Relaxed crystal structures

LuVO3 (Pnma), relaxed in r2SCANh:
{"group": "Pnma", "cell": {"a": 5.62, "b": 7.459, "c": 5.185}, "sites": [["Lu", "4c", 0.0736, 0.25, 0.4786], ["V", "4a", 0, 0, 0], ["O", "4c", 0.4507, 0.25, 0.6235], ["O", "8d", 0.1867, 0.561, 0.6917]]}

NaV4O9 (Pc), relaxed in r2SCAN+U:
{"group": "Pn", "cell": {"a": 8.299, "b": 4.822, "c": 8.384, "beta": 90.17}, "sites": [["Na", "2a", 0.25, 0.3385, 0.25], ["V", "2a", 0.654, 0.1139, 0.0426], ["V", "2a", 0.8388, 0.1353, 0.4703], ["V", "2a", 0.0349, 0.1359, 0.8535], ["V", "2a", 0.4598, 0.1413, 0.6673], ["O", "2a", 0.7462, -0.0025, 0.2558], ["O", "2a", 0.6669, 0.4397, 0.0232], ["O", "2a", 0.8268, 0.462, 0.4952], ["O", "2a", 0.0036, 0.4615, 0.8393], ["O", "2a", 0.4873, 0.4673, 0.6829], ["O", "2a", 0.1389, 0.013, 0.0494], ["O", "2a", 0.4618, 0.0176, 0.151], ["O", "2a", 0.8481, 0.9817, 0.9703], ["O", "2a", 0.5427, 0.9909, 0.8676]]}

KV4O9 (Pc), relaxed in r2SCAN+U:
{"group": "Pn", "cell": {"a": 8.295, "b": 5.696, "c": 8.388, "beta": 89.96}, "sites": [["K", "2a", 0.25, 0.3721, 0.25], ["V", "2a", 0.6557, 0.1021, 0.039], ["V", "2a", 0.8426, 0.1137, 0.4665], ["V", "2a", 0.039, 0.1163, 0.8491], ["V", "2a", 0.4601, 0.1209, 0.6617], ["O", "2a", 0.7488, 1.0018, 0.2517], ["O", "2a", 0.6654, 0.3779, 0.0254], ["O", "2a", 0.8408, 0.3909, 0.4834], ["O", "2a", 0.0206, 0.3935, 0.8392], ["O", "2a", 0.4756, 0.3983, 0.6679], ["O", "2a", 0.141, 0.0112, 0.0446], ["O", "2a", 0.4649, 0.0189, 0.148], ["O", "2a", 0.85, 0.9883, 0.9665], ["O", "2a", 0.5439, 0.999, 0.8636]]}
